Relaxed structures: Pm-3m HoTl(100) on I4/mcm CuAl2(211)

8 cells of HoTl(100) on 3 of CuAl2(211), with [01-2] along [11-3]; the film is strained by +1.4% and −2.3% in the plane and +1.0% along its normal. The learned potential PET-MAD placed the film on the substrate, for up to three pairs of terminations. DFT then relaxed up to 6 Å on each side of the interface, with the rest of the substrate held and the rest of the film rigid, and the same atoms of each slab alone.

The interface (60 Al, 30 Cu, 32 Ho and 32 Tl atoms), relaxed in r2SCAN+rVV10:
154
Lattice="3.5381 7.5546 0 -11.0601 7.5546 0 0 0 40.32" pbc="T T F"
Cu -7.81 7.14 7.355
Cu -2.944 7.14 7.355
Cu 1.922 7.14 7.355
Al -4.053 3.017 7.726
Al 0.813 3.017 7.726
Al -5.381 10.572 7.726
Al -10.278 7.662 7.808
Al -5.412 7.662 7.808
Al -0.546 7.662 7.808
Al -6.763 5.007 7.915
Al -1.897 5.007 7.915
Al -8.091 12.562 7.915
Al -1.644 1.858 8.131
Al -7.838 9.413 8.131
Al -2.972 9.413 8.131
Cu -4.327 5.418 8.357
Cu 0.539 5.418 8.357
Cu -5.655 12.973 8.357
Cu -0.672 3.693 9.627
Cu -6.866 11.248 9.627
Cu -2 11.248 9.627
Al -8.019 7.131 9.849
Al -3.153 7.131 9.849
Al 1.713 7.131 9.849
Al 0.544 1.485 10.15
Al -5.65 9.04 10.15
Al -0.784 9.04 10.15
Al -3.124 4.081 10.269
Al 1.742 4.081 10.269
Al -4.452 11.636 10.269
Al -5.64 6.038 10.522
Al -0.774 6.038 10.522
Al -6.968 13.593 10.522
Cu -1.878 1.936 10.754
Cu -8.072 9.49 10.754
Cu -3.206 9.49 10.754
Cu -9.275 7.77 11.94
Cu -4.409 7.77 11.94
Cu 0.457 7.77 11.94
Al -0.657 3.683 12.154
Al -6.851 11.238 12.154
Al -1.985 11.238 12.154
Al -8.037 5.612 12.447
Al -3.171 5.612 12.447
Al 1.695 5.612 12.447
Al -0.664 0.647 12.553
Al -6.858 8.201 12.553
Al -1.992 8.201 12.553
Al -3.166 2.571 12.863
Al -9.36 10.112 12.872
Al -4.47 10.149 12.92
Cu -5.622 6.048 13.106
Cu -0.749 6.04 13.085
Cu -6.912 13.586 13.08
Cu -8.131 11.861 14.221
Cu -1.917 4.324 14.261
Cu -3.274 11.905 14.331
Al 0.496 7.765 14.443
Al -9.203 7.78 14.499
Al -4.411 7.836 14.506
Al -0.691 2.125 14.811
Al -6.862 9.744 14.804
Al -2.004 9.698 14.779
Al -4.356 4.688 14.872
Al 0.486 4.833 14.989
Al 2.902 6.727 15.104
Al -5.692 12.455 15.066
Al -6.852 6.676 15.322
Al -2.032 6.656 15.251
Cu -3.089 2.514 15.364
Cu -9.391 10.128 15.387
Cu -4.452 10.197 15.525
Cu -0.648 8.165 16.635
Cu -10.544 8.364 16.709
Cu -5.66 8.454 16.699
Al -8.23 11.969 16.653
Al -1.973 4.345 16.782
Al -4.501 6.291 17.042
Al -3.261 11.919 17.012
Al -8.085 8.784 17.064
Al -3.05 8.755 17.133
Al -1.895 1.651 17.418
Al -0.856 10.554 17.353
Al 0.251 5.878 17.627
Cu 2.513 6.732 17.57
Al -5.963 10.794 17.62
Al -5.975 13.772 17.64
Al 0.662 3.053 17.718
Cu -6.858 6.643 18.044
Cu -2.244 6.504 18.067
Ho -4.742 8.32 19.516
Ho -0.646 8.369 19.51
Ho -8.323 12.13 19.547
Ho -4.737 4.747 19.626
Ho -1.211 4.264 19.706
Ho -0.539 0.666 19.833
Ho -8.279 8.327 19.939
Ho -4.59 12.196 19.889
Tl -2.72 6.542 21.413
Tl -2.747 10.088 21.404
Tl 0.863 6.362 21.516
Tl -6.428 10.254 21.607
Tl -2.802 2.593 21.659
Tl 0.942 2.781 21.659
Tl -6.358 6.509 21.719
Tl -6.499 13.904 21.757
Ho -4.521 4.554 23.415
Ho -0.885 0.793 23.463
Ho -0.947 4.614 23.458
Ho -8.272 8.345 23.523
Ho -4.562 8.344 23.468
Ho -1 8.282 23.478
Ho -8.31 12.111 23.5
Ho -4.569 12.053 23.52
Tl -2.694 2.667 25.401
Tl 0.956 2.667 25.401
Tl -6.399 6.444 25.401
Tl -2.75 6.444 25.401
Tl 0.9 6.444 25.401
Tl -6.455 10.222 25.401
Tl -2.805 10.222 25.401
Tl -6.511 13.999 25.401
Ho -0.841 0.778 27.286
Ho -4.547 4.556 27.286
Ho -0.897 4.556 27.286
Ho -8.252 8.333 27.286
Ho -4.602 8.333 27.286
Ho -0.953 8.333 27.286
Ho -8.308 12.11 27.286
Ho -4.658 12.11 27.286
Tl -2.688 2.671 29.241
Tl 0.962 2.671 29.241
Tl -6.393 6.448 29.241
Tl -2.743 6.448 29.241
Tl 0.906 6.448 29.241
Tl -6.449 10.225 29.241
Tl -2.799 10.225 29.241
Tl -6.504 14.003 29.241
Ho -0.84 0.778 31.107
Ho -4.545 4.556 31.107
Ho -0.896 4.556 31.107
Ho -8.251 8.333 31.107
Ho -4.601 8.333 31.107
Ho -0.952 8.333 31.107
Ho -8.306 12.11 31.107
Ho -4.657 12.11 31.107
Tl -2.692 2.664 32.858
Tl 0.957 2.664 32.858
Tl -6.398 6.441 32.858
Tl -2.748 6.441 32.858
Tl 0.901 6.441 32.858
Tl -6.453 10.218 32.858
Tl -2.804 10.218 32.858
Tl -6.509 13.996 32.858

The strained slab of Pm-3m HoTl(100) alone (32 Ho and 32 Tl atoms), relaxed in r2SCAN+rVV10:
64
Lattice="3.5381 7.5546 0 -11.0601 7.5546 0 0 0 26.88" pbc="T T F"
Ho -0.849 0.812 7.071
Ho -4.554 4.593 7.071
Ho -0.905 4.592 7.07
Ho -8.259 8.368 7.071
Ho -4.611 8.368 7.07
Ho -0.962 8.368 7.071
Ho -8.315 12.146 7.071
Ho -4.665 12.147 7.07
Tl -2.702 2.702 8.764
Tl 0.947 2.703 8.765
Tl -6.407 6.48 8.767
Tl -2.758 6.48 8.767
Tl 0.891 6.48 8.767
Tl -6.462 10.258 8.765
Tl -2.814 10.258 8.764
Tl -6.518 14.034 8.766
Ho -0.849 0.814 10.719
Ho -4.555 4.59 10.719
Ho -0.906 4.591 10.719
Ho -8.259 8.37 10.719
Ho -4.61 8.369 10.719
Ho -0.961 8.37 10.719
Ho -8.316 12.146 10.719
Ho -4.666 12.146 10.719
Tl -2.702 2.703 12.594
Tl 0.947 2.703 12.594
Tl -6.407 6.48 12.594
Tl -2.758 6.48 12.594
Tl 0.892 6.48 12.594
Tl -6.463 10.257 12.594
Tl -2.813 10.257 12.594
Tl -6.519 14.034 12.594
Ho -0.849 0.814 14.479
Ho -4.555 4.591 14.479
Ho -0.905 4.591 14.479
Ho -8.26 8.368 14.479
Ho -4.61 8.368 14.479
Ho -0.961 8.368 14.479
Ho -8.316 12.146 14.479
Ho -4.666 12.146 14.479
Tl -2.696 2.707 16.435
Tl 0.954 2.707 16.435
Tl -6.401 6.484 16.435
Tl -2.751 6.484 16.435
Tl 0.898 6.484 16.435
Tl -6.457 10.261 16.435
Tl -2.807 10.261 16.435
Tl -6.512 14.038 16.435
Ho -0.848 0.814 18.301
Ho -4.553 4.591 18.301
Ho -0.904 4.591 18.301
Ho -8.259 8.368 18.301
Ho -4.609 8.368 18.301
Ho -0.96 8.368 18.301
Ho -8.315 12.146 18.301
Ho -4.665 12.146 18.301
Tl -2.7 2.699 20.052
Tl 0.949 2.699 20.052
Tl -6.406 6.477 20.052
Tl -2.756 6.477 20.052
Tl 0.893 6.477 20.052
Tl -6.461 10.254 20.052
Tl -2.812 10.254 20.052
Tl -6.517 14.031 20.052

The interface (60 Al, 30 Cu, 32 Ho and 32 Tl atoms), relaxed in r2SCAN+rVV10:
154
Lattice="3.5381 7.5546 0 -11.0601 7.5546 0 0 0 40.32" pbc="T T F"
Cu -7.81 7.14 7.372
Cu -2.944 7.14 7.372
Cu 1.922 7.14 7.372
Al -4.053 3.017 7.744
Al 0.813 3.017 7.744
Al -5.381 10.572 7.744
Al -10.278 7.662 7.825
Al -5.412 7.662 7.825
Al -0.546 7.662 7.825
Al -6.763 5.007 7.932
Al -1.897 5.007 7.932
Al -8.091 12.562 7.932
Al -1.644 1.858 8.149
Al -7.838 9.413 8.149
Al -2.972 9.413 8.149
Cu -4.327 5.418 8.375
Cu 0.539 5.418 8.375
Cu -5.655 12.973 8.375
Cu -0.672 3.693 9.644
Cu -6.866 11.248 9.644
Cu -2 11.248 9.644
Al -8.019 7.131 9.867
Al -3.153 7.131 9.867
Al 1.713 7.131 9.867
Al 0.544 1.485 10.168
Al -5.65 9.04 10.168
Al -0.784 9.04 10.168
Al -3.124 4.081 10.286
Al 1.742 4.081 10.286
Al -4.452 11.636 10.286
Al -5.64 6.038 10.54
Al -0.774 6.038 10.54
Al -6.968 13.593 10.54
Cu -1.878 1.936 10.772
Cu -8.072 9.49 10.772
Cu -3.206 9.49 10.772
Cu -9.275 7.77 11.958
Cu -4.409 7.77 11.958
Cu 0.457 7.77 11.958
Al -0.657 3.683 12.172
Al -6.851 11.238 12.172
Al -1.985 11.238 12.172
Al -8.037 5.612 12.465
Al -3.171 5.612 12.465
Al 1.695 5.612 12.465
Al -0.664 0.647 12.571
Al -6.858 8.201 12.571
Al -1.992 8.201 12.571
Al -3.164 2.57 12.892
Al -9.35 10.131 12.903
Al -4.485 10.124 12.896
Cu -5.615 6.044 13.104
Cu -0.746 6.056 13.135
Cu -6.955 13.605 13.113
Cu -1.93 4.314 14.28
Cu -8.121 11.877 14.298
Cu -3.254 11.865 14.267
Al -9.23 7.762 14.521
Al -4.374 7.765 14.492
Al 0.508 7.771 14.522
Al -0.651 2.146 14.769
Al -6.874 9.709 14.8
Al -1.98 9.716 14.784
Al -4.357 4.744 14.916
Al 0.509 4.739 14.928
Al -5.674 12.311 14.89
Al 2.859 6.648 15.332
Al -6.875 6.657 15.268
Al -2.018 6.668 15.289
Cu -3.114 2.56 15.448
Cu -9.313 10.12 15.464
Cu -4.442 10.123 15.46
Cu -5.656 8.36 16.638
Cu -10.474 8.341 16.671
Cu -0.76 8.377 16.704
Al -1.878 4.329 16.791
Al -3.278 11.923 16.776
Al -8.16 11.889 16.851
Al -1.806 1.262 17.106
Al -3.228 8.704 17.066
Al -4.437 6.194 17.177
Al 0.403 6.202 17.213
Al -8.057 8.805 17.212
Al -5.694 13.749 17.177
Al -4.4 3.217 17.514
Al 0.401 3.167 17.519
Al -5.759 10.766 17.466
Cu -6.881 6.608 17.88
Cu -2.048 6.628 17.886
Cu 2.863 6.616 17.954
Tl -2.678 4.618 19.523
Tl -9.981 8.532 19.476
Tl -6.209 8.696 19.482
Tl -6.036 4.642 19.556
Tl 1.325 4.85 19.602
Tl -6.483 12.416 19.645
Tl 0.988 8.549 19.736
Tl -2.325 8.714 19.678
Ho -7.934 6.644 21.211
Ho -0.606 2.951 21.337
Ho -0.794 6.542 21.346
Ho -4.364 6.778 21.264
Ho -4.492 10.477 21.294
Ho 2.949 6.741 21.474
Ho -8.143 10.34 21.468
Ho -4.264 2.985 21.569
Tl -6.197 4.851 23.308
Tl -6.211 8.549 23.322
Tl -2.589 8.582 23.326
Tl 1.082 8.579 23.338
Tl -6.251 12.356 23.318
Tl 1.127 4.808 23.37
Tl -2.518 4.854 23.375
Tl -9.853 8.541 23.362
Ho -0.663 2.925 25.218
Ho -8.018 6.703 25.218
Ho -4.368 6.703 25.218
Ho -0.719 6.703 25.218
Ho 2.931 6.703 25.218
Ho -8.073 10.48 25.218
Ho -4.424 10.48 25.218
Ho -0.774 10.48 25.218
Tl -6.165 4.814 27.103
Tl -2.515 4.814 27.103
Tl 1.134 4.814 27.103
Tl -9.87 8.591 27.103
Tl -6.221 8.591 27.103
Tl -2.571 8.591 27.103
Tl 1.078 8.591 27.103
Tl -6.276 12.369 27.103
Ho -0.665 2.925 29.017
Ho -8.02 6.702 29.017
Ho -4.371 6.702 29.017
Ho -0.721 6.702 29.017
Ho 2.929 6.702 29.017
Ho -8.076 10.479 29.017
Ho -4.426 10.479 29.017
Ho -0.777 10.479 29.017
Tl -6.165 4.814 31.056
Tl -2.515 4.814 31.056
Tl 1.134 4.814 31.056
Tl -9.87 8.591 31.056
Tl -6.221 8.591 31.056
Tl -2.571 8.591 31.056
Tl 1.078 8.591 31.056
Tl -6.276 12.369 31.056
Ho -0.666 2.92 32.837
Ho -8.021 6.697 32.837
Ho -4.372 6.697 32.837
Ho -0.722 6.697 32.837
Ho 2.927 6.697 32.837
Ho -8.077 10.475 32.837
Ho -4.427 10.475 32.837
Ho -0.778 10.475 32.837

The strained slab of Pm-3m HoTl(100) alone (32 Ho and 32 Tl atoms), relaxed in r2SCAN+rVV10:
64
Lattice="3.5381 7.5546 0 -11.0601 7.5546 0 0 0 26.88" pbc="T T F"
Tl -6.109 4.725 6.903
Tl -2.537 4.729 6.906
Tl 1.19 4.726 6.903
Tl -9.82 8.611 6.904
Tl -6.251 8.615 6.904
Tl -2.522 8.612 6.903
Tl 1.048 8.616 6.903
Tl -6.298 12.284 6.905
Ho -8.003 6.652 8.618
Ho -4.355 6.688 8.618
Ho -0.704 6.653 8.617
Ho 2.943 6.688 8.618
Ho -0.649 2.893 8.678
Ho -8.06 10.448 8.741
Ho -4.41 10.447 8.678
Ho -0.761 10.448 8.741
Tl -6.157 4.804 10.538
Tl -2.496 4.803 10.538
Tl 1.142 4.804 10.538
Tl -9.862 8.537 10.538
Tl -6.202 8.537 10.538
Tl -2.563 8.537 10.538
Tl 1.097 8.537 10.537
Tl -6.258 12.358 10.537
Ho -0.65 2.893 12.437
Ho -8.004 6.67 12.437
Ho -4.355 6.67 12.437
Ho -0.705 6.67 12.437
Ho 2.944 6.67 12.437
Ho -8.06 10.448 12.437
Ho -4.41 10.448 12.437
Ho -0.761 10.448 12.437
Tl -6.152 4.782 14.322
Tl -2.502 4.782 14.322
Tl 1.147 4.782 14.322
Tl -9.857 8.559 14.322
Tl -6.207 8.559 14.322
Tl -2.558 8.559 14.322
Tl 1.092 8.559 14.322
Tl -6.263 12.336 14.322
Ho -0.652 2.892 16.236
Ho -8.007 6.67 16.236
Ho -4.357 6.67 16.236
Ho -0.708 6.67 16.236
Ho 2.942 6.67 16.236
Ho -8.063 10.447 16.236
Ho -4.413 10.447 16.236
Ho -0.763 10.447 16.236
Tl -6.152 4.782 18.274
Tl -2.502 4.782 18.274
Tl 1.147 4.782 18.274
Tl -9.857 8.559 18.274
Tl -6.207 8.559 18.274
Tl -2.558 8.559 18.274
Tl 1.092 8.559 18.274
Tl -6.263 12.336 18.274
Ho -0.653 2.888 20.056
Ho -8.008 6.665 20.056
Ho -4.358 6.665 20.056
Ho -0.709 6.665 20.056
Ho 2.941 6.665 20.056
Ho -8.064 10.443 20.056
Ho -4.414 10.443 20.056
Ho -0.765 10.443 20.056
